Relaxed structures from a DFT study of Nb on Mo's site in free-standing monolayer MoSi2N4

They can include metastable forms and reference structures, such as a clean host or a free molecule. Learned potentials proposed many of the starting structures, and made any amorphous part.

A slab (Mo35N144NbSi72, charge +1), relaxed in HSE06:
252
Lattice="17.2989 0 0 -8.6494 14.9813 0 0 0 23" pbc="T T F"
N 4.325 0.832 8.048
N 7.208 0.832 8.045
N 10.091 0.832 8.045
N 12.974 0.832 8.048
N 0 3.335 8.039
N 2.883 3.33 8.048
N 5.766 3.329 8.045
N 8.649 3.329 8.044
N 11.533 3.329 8.046
N 14.416 3.33 8.048
N -1.442 5.829 8.043
N 1.441 5.829 8.043
N 4.324 5.826 8.045
N 7.208 5.826 8.044
N 10.091 5.826 8.044
N 12.974 5.826 8.045
N -2.883 8.323 8.043
N 0 8.324 8.042
N 2.882 8.323 8.043
N 5.766 8.323 8.045
N 8.649 8.323 8.045
N 11.533 8.323 8.045
N -4.323 10.818 8.043
N -1.441 10.819 8.042
N 1.44 10.819 8.042
N 4.322 10.818 8.043
N 7.207 10.82 8.048
N 10.092 10.82 8.048
N -5.762 13.314 8.04
N -2.881 13.315 8.043
N 0 13.316 8.042
N 2.881 13.315 8.043
N 5.761 13.314 8.04
N 1.442 0.832 8.051
N 15.857 0.832 8.052
N 8.649 13.316 8.051
Si 0 1.669 8.541
Si 2.882 1.664 8.538
Si 5.766 1.664 8.535
Si 8.649 1.665 8.533
Si 11.532 1.664 8.535
Si 14.416 1.664 8.538
Si -1.441 4.164 8.532
Si 1.441 4.164 8.532
Si 4.325 4.162 8.535
Si 7.208 4.161 8.534
Si 10.091 4.162 8.534
Si 12.974 4.162 8.535
Si -2.883 6.659 8.532
Si 0 6.66 8.532
Si 2.883 6.659 8.532
Si 5.766 6.658 8.534
Si 8.649 6.658 8.534
Si 11.532 6.658 8.533
Si -4.324 9.155 8.532
Si -1.441 9.155 8.531
Si 1.441 9.155 8.531
Si 4.324 9.155 8.532
Si 7.207 9.155 8.535
Si 10.091 9.155 8.535
Si -5.764 11.651 8.533
Si -2.882 11.651 8.532
Si 0 11.652 8.531
Si 2.881 11.651 8.531
Si 5.763 11.652 8.532
Si 8.65 11.653 8.538
Si -7.204 14.147 8.541
Si -4.323 14.147 8.533
Si -1.441 14.148 8.532
Si 1.44 14.149 8.532
Si 4.323 14.147 8.532
Si 7.204 14.147 8.542
N 0.001 1.7 10.273
N 2.889 1.668 10.278
N 5.77 1.664 10.274
N 8.649 1.665 10.272
N 11.529 1.664 10.274
N 14.41 1.668 10.277
N -1.444 4.177 10.274
N 1.444 4.176 10.274
N 4.326 4.165 10.274
N 7.208 4.162 10.272
N 10.09 4.162 10.272
N 12.973 4.165 10.274
N -2.884 6.663 10.272
N 0 6.666 10.271
N 2.883 6.663 10.272
N 5.766 6.658 10.272
N 8.649 6.658 10.272
N 11.532 6.658 10.272
N -4.321 9.153 10.272
N -1.44 9.156 10.271
N 1.44 9.156 10.271
N 4.32 9.153 10.272
N 7.205 9.152 10.274
N 10.093 9.152 10.274
N -5.755 11.642 10.274
N -2.876 11.648 10.271
N 2.876 11.648 10.271
N 5.754 11.642 10.274
N 8.649 11.645 10.277
N 0 11.651 10.271
N -7.176 14.131 10.273
N -4.31 14.144 10.274
N -1.437 14.147 10.272
N 1.437 14.147 10.272
N 4.31 14.144 10.274
N 7.178 14.131 10.273
Nb 0 0 11.5
Mo 5.776 -0.001 11.5
Mo -1.448 2.52 11.5
Mo 1.448 2.521 11.5
Mo 4.326 2.498 11.5
Mo 7.209 2.497 11.5
Mo 10.089 2.497 11.5
Mo 12.973 2.498 11.5
Mo -2.887 5.003 11.5
Mo 0 5.006 11.5
Mo 2.887 5.003 11.5
Mo 5.767 4.995 11.5
Mo 8.649 4.994 11.5
Mo 11.531 4.995 11.5
Mo -4.323 7.491 11.5
Mo -1.441 7.495 11.5
Mo 1.441 7.495 11.5
Mo 4.323 7.492 11.5
Mo 7.207 7.489 11.5
Mo 10.092 7.489 11.5
Mo -5.76 9.98 11.5
Mo -2.879 9.986 11.5
Mo 0 9.988 11.5
Mo 2.879 9.986 11.5
Mo 5.76 9.98 11.5
Mo 8.649 9.986 11.5
Mo -7.19 12.467 11.5
Mo -4.314 12.478 11.5
Mo -1.438 12.481 11.5
Mo 1.438 12.482 11.5
Mo 4.314 12.479 11.5
Mo 7.191 12.466 11.5
Mo -5.742 14.975 11.5
Mo 0 14.979 11.5
Mo 2.873 14.98 11.5
Mo 5.743 14.975 11.5
N 0.001 1.7 12.727
N 2.889 1.668 12.723
N 5.77 1.664 12.726
N 8.649 1.665 12.728
N 11.529 1.664 12.726
N 14.41 1.668 12.723
N -1.444 4.177 12.726
N 1.444 4.177 12.726
N 4.326 4.165 12.726
N 7.208 4.162 12.727
N 10.09 4.162 12.728
N 12.973 4.165 12.726
N -2.884 6.663 12.728
N 0 6.666 12.729
N 2.883 6.663 12.728
N 5.766 6.658 12.727
N 8.649 6.658 12.727
N 11.532 6.658 12.727
N -4.321 9.153 12.728
N -1.44 9.156 12.729
N 1.44 9.156 12.729
N 4.32 9.153 12.728
N 7.205 9.152 12.726
N 10.093 9.152 12.726
N -5.755 11.642 12.726
N -2.876 11.648 12.729
N 2.876 11.648 12.729
N 5.755 11.642 12.726
N 8.649 11.645 12.723
N 0 11.651 12.729
N -7.176 14.131 12.727
N -4.31 14.144 12.726
N -1.437 14.147 12.728
N 1.437 14.147 12.728
N 4.31 14.144 12.726
N 7.177 14.131 12.727
Si 0 1.669 14.459
Si 2.882 1.664 14.462
Si 5.766 1.664 14.465
Si 8.649 1.665 14.466
Si 11.532 1.664 14.465
Si 14.416 1.664 14.461
Si -1.441 4.164 14.467
Si 1.441 4.164 14.468
Si 4.325 4.162 14.465
Si 7.208 4.161 14.466
Si 10.091 4.161 14.466
Si 12.974 4.162 14.465
Si -2.883 6.659 14.467
Si 0 6.66 14.468
Si 2.883 6.659 14.467
Si 5.766 6.658 14.466
Si 8.649 6.658 14.466
Si 11.532 6.658 14.466
Si -4.324 9.155 14.467
Si -1.441 9.155 14.468
Si 1.441 9.155 14.468
Si 4.324 9.155 14.467
Si 7.207 9.155 14.465
Si 10.091 9.155 14.465
Si -5.764 11.651 14.468
Si -2.881 11.651 14.468
Si 0 11.652 14.468
Si 2.881 11.651 14.468
Si 5.763 11.652 14.468
Si 8.649 11.653 14.462
Si -7.204 14.147 14.459
Si -4.323 14.147 14.468
Si -1.441 14.148 14.467
Si 1.441 14.149 14.467
Si 4.323 14.147 14.468
Si 7.204 14.147 14.459
N 1.442 0.832 14.949
N 15.857 0.833 14.948
N 8.649 13.317 14.949
N 4.325 0.832 14.952
N 7.208 0.832 14.955
N 10.091 0.832 14.955
N 12.974 0.832 14.952
N 0 3.335 14.96
N 2.883 3.33 14.952
N 5.766 3.329 14.954
N 8.649 3.329 14.956
N 11.533 3.329 14.954
N 14.416 3.329 14.952
N -1.442 5.829 14.957
N 1.442 5.829 14.957
N 4.324 5.826 14.955
N 7.208 5.826 14.955
N 10.091 5.826 14.955
N 12.974 5.826 14.955
N -2.883 8.323 14.957
N 0 8.324 14.958
N 2.882 8.323 14.957
N 5.766 8.323 14.955
N 8.649 8.323 14.954
N 11.533 8.323 14.955
N -4.322 10.818 14.957
N -1.441 10.819 14.958
N 1.441 10.819 14.958
N 4.322 10.818 14.957
N 7.207 10.82 14.952
N 10.092 10.82 14.952
N -5.762 13.314 14.961
N -2.881 13.315 14.957
N 0 13.316 14.957
N 2.881 13.316 14.957
N 5.761 13.314 14.96

A slab (Mo35N144NbSi72, net moment 1 μB), relaxed in HSE06:
252
Lattice="17.2989 0 0 -8.6494 14.9813 0 0 0 23" pbc="T T F"
N 1.442 0.832 8.044
N 4.325 0.832 8.041
N 7.208 0.832 8.039
N 10.091 0.832 8.039
N 12.973 0.832 8.041
N 15.857 0.832 8.044
N 0 3.335 8.031
N 2.883 3.33 8.041
N 5.766 3.329 8.04
N 8.649 3.329 8.039
N 11.533 3.329 8.04
N 14.416 3.33 8.041
N -1.442 5.829 8.037
N 1.442 5.829 8.037
N 4.324 5.826 8.039
N 7.208 5.826 8.039
N 10.091 5.826 8.039
N 12.974 5.827 8.039
N -2.883 8.323 8.037
N 0 8.324 8.036
N 2.882 8.323 8.037
N 5.766 8.323 8.039
N 8.649 8.323 8.039
N 11.533 8.323 8.039
N -4.322 10.818 8.036
N -1.441 10.819 8.036
N 1.44 10.819 8.036
N 4.322 10.818 8.036
N 7.207 10.82 8.041
N 10.092 10.82 8.041
N -5.761 13.314 8.031
N -2.881 13.315 8.036
N 0 13.316 8.037
N 2.88 13.315 8.036
N 5.761 13.314 8.031
N 8.649 13.316 8.044
Si 0 1.669 8.542
Si 2.882 1.664 8.539
Si 5.766 1.664 8.536
Si 8.649 1.664 8.535
Si 11.533 1.664 8.536
Si 14.417 1.664 8.539
Si -1.441 4.164 8.533
Si 1.44 4.164 8.533
Si 4.324 4.162 8.536
Si 7.208 4.161 8.535
Si 10.091 4.161 8.535
Si 12.975 4.162 8.536
Si -2.883 6.659 8.534
Si 0 6.66 8.533
Si 2.883 6.659 8.534
Si 5.766 6.658 8.535
Si 8.649 6.659 8.535
Si 11.533 6.658 8.535
Si -4.324 9.155 8.534
Si -1.441 9.155 8.533
Si 1.441 9.155 8.533
Si 4.324 9.155 8.534
Si 7.207 9.156 8.536
Si 10.091 9.156 8.536
Si -5.764 11.652 8.533
Si -2.882 11.651 8.533
Si 0 11.652 8.533
Si 2.882 11.651 8.533
Si 5.764 11.652 8.533
Si 8.65 11.653 8.539
Si -7.204 14.146 8.542
Si -4.323 14.147 8.533
Si -1.441 14.148 8.534
Si 1.441 14.148 8.534
Si 4.323 14.147 8.533
Si 7.204 14.146 8.542
N 0.001 1.701 10.268
N 2.889 1.668 10.274
N 5.77 1.664 10.271
N 8.649 1.665 10.27
N 11.529 1.664 10.271
N 14.409 1.668 10.274
N -1.444 4.176 10.27
N 1.444 4.176 10.27
N 4.326 4.165 10.271
N 7.208 4.162 10.27
N 10.09 4.162 10.27
N 12.973 4.165 10.271
N -2.884 6.663 10.269
N 0 6.665 10.268
N 2.883 6.663 10.269
N 5.766 6.658 10.27
N 8.649 6.658 10.27
N 11.532 6.658 10.27
N -4.321 9.153 10.269
N -1.44 9.156 10.268
N 1.44 9.156 10.268
N 4.321 9.153 10.269
N 7.206 9.152 10.271
N 10.093 9.152 10.271
N -5.755 11.643 10.269
N -2.877 11.649 10.268
N 2.877 11.649 10.268
N 5.755 11.643 10.27
N 8.65 11.645 10.273
N 0 11.651 10.268
N -7.176 14.131 10.268
N -4.311 14.144 10.27
N -1.438 14.147 10.269
N 1.438 14.147 10.269
N 4.311 14.144 10.27
N 7.177 14.131 10.268
Nb 0 0 11.5
Mo 8.649 -0.001 11.5
Mo -1.449 2.519 11.5
Mo 1.449 2.519 11.5
Mo 4.327 2.498 11.5
Mo 7.209 2.497 11.5
Mo 10.089 2.497 11.5
Mo 12.972 2.498 11.5
Mo -2.886 5.002 11.5
Mo 0 5.005 11.5
Mo 2.886 5.002 11.5
Mo 5.767 4.995 11.5
Mo 8.649 4.994 11.5
Mo 11.531 4.995 11.5
Mo -4.324 7.491 11.5
Mo -1.441 7.495 11.5
Mo 1.441 7.495 11.5
Mo 4.324 7.491 11.5
Mo 7.207 7.489 11.5
Mo 10.091 7.489 11.5
Mo -5.76 9.981 11.5
Mo -2.879 9.986 11.5
Mo 0 9.988 11.5
Mo 2.879 9.986 11.5
Mo 5.76 9.981 11.5
Mo 8.65 9.985 11.5
Mo -7.192 12.467 11.5
Mo -4.315 12.479 11.5
Mo -1.438 12.482 11.5
Mo 1.438 12.482 11.5
Mo 4.315 12.479 11.5
Mo 7.193 12.467 11.5
Mo -5.743 14.976 11.5
Mo -2.875 14.979 11.5
Mo 2.875 14.979 11.5
Mo 5.744 14.977 11.5
N 0.001 1.7 12.732
N 2.889 1.668 12.726
N 5.77 1.664 12.729
N 8.649 1.665 12.73
N 11.529 1.664 12.729
N 14.409 1.668 12.727
N -1.444 4.176 12.73
N 1.444 4.176 12.73
N 4.326 4.165 12.729
N 7.208 4.162 12.73
N 10.09 4.162 12.73
N 12.973 4.165 12.729
N -2.884 6.663 12.731
N 0 6.665 12.731
N 2.883 6.663 12.731
N 5.766 6.658 12.73
N 8.649 6.658 12.73
N 11.532 6.658 12.73
N -4.321 9.153 12.731
N -1.44 9.156 12.731
N 1.44 9.156 12.731
N 4.321 9.153 12.731
N 7.206 9.152 12.729
N 10.093 9.152 12.729
N -5.755 11.642 12.73
N -2.877 11.649 12.731
N 2.877 11.649 12.731
N 5.755 11.643 12.73
N 8.649 11.645 12.726
N 0 11.651 12.731
N -7.176 14.131 12.732
N -4.311 14.144 12.73
N -1.438 14.147 12.731
N 1.438 14.147 12.731
N 4.311 14.144 12.731
N 7.177 14.131 12.732
Si 0 1.669 14.458
Si 2.882 1.664 14.461
Si 5.766 1.664 14.463
Si 8.649 1.664 14.465
Si 11.533 1.664 14.464
Si 14.416 1.664 14.461
Si -1.441 4.164 14.467
Si 1.44 4.164 14.467
Si 4.324 4.162 14.463
Si 7.208 4.161 14.464
Si 10.091 4.161 14.465
Si 12.975 4.161 14.464
Si -2.883 6.659 14.466
Si 0 6.66 14.467
Si 2.883 6.659 14.466
Si 5.766 6.658 14.464
Si 8.649 6.658 14.464
Si 11.533 6.658 14.465
Si -4.324 9.155 14.466
Si -1.441 9.155 14.467
Si 1.441 9.155 14.466
Si 4.324 9.155 14.466
Si 7.207 9.156 14.463
Si 10.091 9.156 14.463
Si -5.763 11.652 14.466
Si -2.881 11.651 14.466
Si 0 11.652 14.466
Si 2.882 11.651 14.466
Si 5.763 11.652 14.466
Si 8.65 11.653 14.461
Si -7.203 14.147 14.458
Si -4.323 14.147 14.466
Si -1.441 14.148 14.466
Si 1.441 14.148 14.466
Si 4.323 14.147 14.467
Si 7.204 14.147 14.458
N 1.442 0.832 14.956
N 4.325 0.832 14.959
N 7.208 0.832 14.961
N 10.091 0.832 14.961
N 12.974 0.832 14.959
N 15.857 0.833 14.955
N 0 3.335 14.969
N 2.883 3.33 14.959
N 5.766 3.329 14.96
N 8.649 3.329 14.961
N 11.533 3.329 14.96
N 14.416 3.33 14.959
N -1.442 5.829 14.964
N 1.442 5.829 14.963
N 4.324 5.826 14.961
N 7.208 5.826 14.961
N 10.091 5.826 14.961
N 12.974 5.826 14.961
N -2.883 8.323 14.963
N 0 8.324 14.964
N 2.882 8.323 14.963
N 5.766 8.323 14.961
N 8.649 8.323 14.96
N 11.533 8.323 14.961
N -4.322 10.818 14.963
N -1.44 10.819 14.964
N 1.44 10.819 14.964
N 4.322 10.818 14.963
N 7.207 10.82 14.958
N 10.092 10.82 14.958
N -5.761 13.313 14.969
N -2.88 13.315 14.963
N 0 13.316 14.963
N 2.88 13.315 14.963
N 5.761 13.314 14.969
N 8.65 13.317 14.956

A slab (Mo35N144NbSi72, charge -1), relaxed in r2SCAN+rVV10:
252
Lattice="17.3378 0 0 -8.6689 15.015 0 0 0 23" pbc="T T F"
N 1.446 0.835 8.02
N 4.335 0.833 8.021
N 7.224 0.834 8.022
N 10.113 0.834 8.022
N 13.002 0.833 8.021
N 15.891 0.835 8.02
N 0 3.343 8.007
N 2.889 3.338 8.021
N 5.779 3.336 8.023
N 8.668 3.336 8.022
N 11.558 3.336 8.023
N 14.448 3.338 8.022
N -1.445 5.842 8.018
N 1.445 5.842 8.019
N 4.334 5.84 8.022
N 7.224 5.839 8.022
N 10.113 5.839 8.022
N 13.003 5.839 8.022
N -2.889 8.342 8.02
N 0 8.343 8.02
N 2.889 8.342 8.02
N 5.778 8.341 8.022
N 8.668 8.342 8.023
N 11.559 8.341 8.022
N -4.332 10.842 8.018
N -1.444 10.843 8.02
N 1.443 10.843 8.02
N 4.331 10.842 8.018
N 7.223 10.844 8.021
N 10.114 10.844 8.021
N -5.774 13.343 8.007
N -2.887 13.345 8.018
N 0 13.346 8.02
N 2.886 13.345 8.018
N 5.773 13.343 8.007
N 8.668 13.345 8.02
Si 0 1.672 8.53
Si 2.887 1.667 8.526
Si 5.777 1.667 8.525
Si 8.669 1.667 8.524
Si 11.56 1.667 8.525
Si 14.45 1.667 8.527
Si -1.443 4.171 8.521
Si 1.442 4.171 8.521
Si 4.332 4.17 8.525
Si 7.223 4.17 8.524
Si 10.114 4.17 8.524
Si 13.005 4.17 8.525
Si -2.889 6.674 8.523
Si 0 6.674 8.522
Si 2.888 6.674 8.523
Si 5.778 6.674 8.524
Si 8.668 6.674 8.524
Si 11.559 6.674 8.524
Si -4.334 9.176 8.522
Si -1.445 9.176 8.522
Si 1.444 9.176 8.522
Si 4.333 9.176 8.523
Si 7.223 9.178 8.525
Si 10.114 9.178 8.524
Si -5.778 11.68 8.52
Si -2.889 11.678 8.522
Si 0 11.678 8.522
Si 2.889 11.678 8.522
Si 5.777 11.68 8.521
Si 8.668 11.681 8.526
Si -7.221 14.179 8.529
Si -4.336 14.178 8.52
Si -1.445 14.18 8.522
Si 1.445 14.18 8.523
Si 4.335 14.178 8.521
Si 7.22 14.179 8.529
N 0 1.697 10.246
N -7.2 14.166 10.245
N 7.199 14.166 10.246
N 2.896 1.672 10.256
N 5.782 1.668 10.256
N 8.669 1.668 10.256
N 11.555 1.668 10.256
N 14.44 1.672 10.257
N -1.447 4.181 10.252
N 1.446 4.181 10.252
N 4.335 4.174 10.256
N 7.224 4.171 10.256
N 10.113 4.171 10.256
N 13.002 4.174 10.256
N -2.89 6.676 10.255
N 0 6.677 10.254
N 2.889 6.676 10.255
N 5.778 6.673 10.256
N 8.668 6.673 10.256
N 11.559 6.673 10.256
N -4.332 9.174 10.255
N -1.444 9.176 10.255
N 1.443 9.176 10.255
N 4.331 9.174 10.255
N 7.222 9.173 10.256
N 10.115 9.173 10.256
N -5.771 11.672 10.252
N -2.886 11.676 10.254
N 0 11.677 10.255
N 2.886 11.676 10.254
N 5.771 11.672 10.252
N 8.668 11.67 10.256
N -4.325 14.177 10.252
N -1.442 14.179 10.255
N 1.442 14.179 10.255
N 4.324 14.177 10.252
Nb 0 0 11.5
Mo 2.904 0 11.5
Mo 8.669 -0.001 11.5
Mo 14.433 0 11.5
Mo -1.453 2.515 11.5
Mo 1.452 2.515 11.5
Mo 4.337 2.504 11.5
Mo 7.224 2.502 11.5
Mo 10.113 2.502 11.5
Mo 13 2.504 11.5
Mo -2.89 5.01 11.501
Mo 0 5.01 11.5
Mo 2.889 5.01 11.5
Mo 5.779 5.006 11.5
Mo 8.668 5.005 11.5
Mo 11.558 5.006 11.5
Mo -4.334 7.508 11.5
Mo -1.445 7.51 11.5
Mo 1.444 7.51 11.501
Mo 4.333 7.508 11.5
Mo 7.223 7.507 11.5
Mo 10.114 7.507 11.5
Mo -5.775 10.008 11.5
Mo -2.888 10.009 11.5
Mo 0 10.01 11.5
Mo 2.887 10.009 11.5
Mo 5.775 10.008 11.5
Mo 8.668 10.007 11.5
Mo -7.217 12.499 11.5
Mo -4.33 12.51 11.5
Mo -1.443 12.511 11.5
Mo 1.443 12.511 11.5
Mo 4.329 12.51 11.5
Mo 7.217 12.5 11.5
Mo -2.886 15.012 11.5
Mo 2.885 15.012 11.5
N 2.897 1.672 12.744
N 5.782 1.668 12.744
N 8.668 1.668 12.745
N 11.555 1.668 12.745
N 14.44 1.673 12.744
N -1.447 4.181 12.749
N 1.446 4.181 12.748
N 4.335 4.174 12.744
N 7.224 4.171 12.745
N 10.113 4.171 12.745
N 13.002 4.174 12.745
N -2.89 6.676 12.746
N 0 6.677 12.746
N 2.889 6.676 12.746
N 5.778 6.673 12.745
N 8.669 6.673 12.745
N 11.558 6.673 12.745
N -4.332 9.174 12.746
N -1.444 9.176 12.746
N 1.443 9.176 12.746
N 4.331 9.174 12.746
N 7.222 9.174 12.744
N 10.115 9.173 12.744
N -5.771 11.672 12.748
N -2.886 11.676 12.746
N 0 11.677 12.746
N 2.886 11.676 12.746
N 5.771 11.672 12.748
N 8.669 11.67 12.744
N -4.325 14.177 12.748
N -1.443 14.179 12.746
N 1.442 14.179 12.746
N 4.324 14.177 12.748
N -0.001 1.697 12.755
N -7.199 14.166 12.754
N 7.199 14.166 12.755
Si 0 1.672 14.471
Si 2.887 1.667 14.474
Si 5.777 1.667 14.476
Si 8.668 1.667 14.477
Si 11.56 1.667 14.476
Si 14.45 1.667 14.474
Si -1.442 4.171 14.48
Si 1.442 4.171 14.48
Si 4.332 4.17 14.476
Si 7.223 4.17 14.476
Si 10.114 4.17 14.477
Si 13.005 4.17 14.476
Si -2.889 6.674 14.478
Si 0 6.674 14.479
Si 2.888 6.674 14.478
Si 5.778 6.674 14.477
Si 8.669 6.674 14.476
Si 11.559 6.674 14.477
Si -4.334 9.176 14.478
Si -1.445 9.176 14.479
Si 1.444 9.176 14.479
Si 4.333 9.176 14.478
Si 7.223 9.178 14.476
Si 10.114 9.178 14.476
Si -5.778 11.68 14.48
Si -2.889 11.678 14.479
Si 0 11.678 14.478
Si 2.889 11.678 14.479
Si 5.777 11.68 14.48
Si 8.669 11.681 14.473
Si -7.221 14.179 14.471
Si -4.336 14.178 14.48
Si -1.445 14.18 14.478
Si 1.445 14.18 14.478
Si 4.335 14.178 14.48
Si 7.221 14.179 14.471
N 1.446 0.835 14.98
N 4.335 0.833 14.979
N 7.224 0.834 14.979
N 10.113 0.834 14.979
N 13.002 0.833 14.979
N 15.891 0.835 14.98
N 0 3.343 14.993
N 2.889 3.338 14.979
N 5.779 3.336 14.978
N 8.668 3.336 14.978
N 11.558 3.336 14.978
N 14.448 3.338 14.979
N -1.445 5.843 14.983
N 1.445 5.843 14.982
N 4.334 5.84 14.979
N 7.224 5.839 14.978
N 10.113 5.839 14.978
N 13.003 5.84 14.979
N -2.889 8.342 14.98
N 0 8.343 14.981
N 2.889 8.342 14.981
N 5.778 8.342 14.979
N 8.669 8.342 14.978
N 11.559 8.342 14.979
N -4.332 10.842 14.982
N -1.444 10.843 14.981
N 1.443 10.843 14.981
N 4.331 10.842 14.982
N 7.223 10.844 14.979
N 10.114 10.844 14.979
N -5.774 13.343 14.993
N -2.887 13.345 14.982
N 0 13.346 14.98
N 2.886 13.345 14.982
N 5.773 13.343 14.993
N 8.669 13.345 14.979
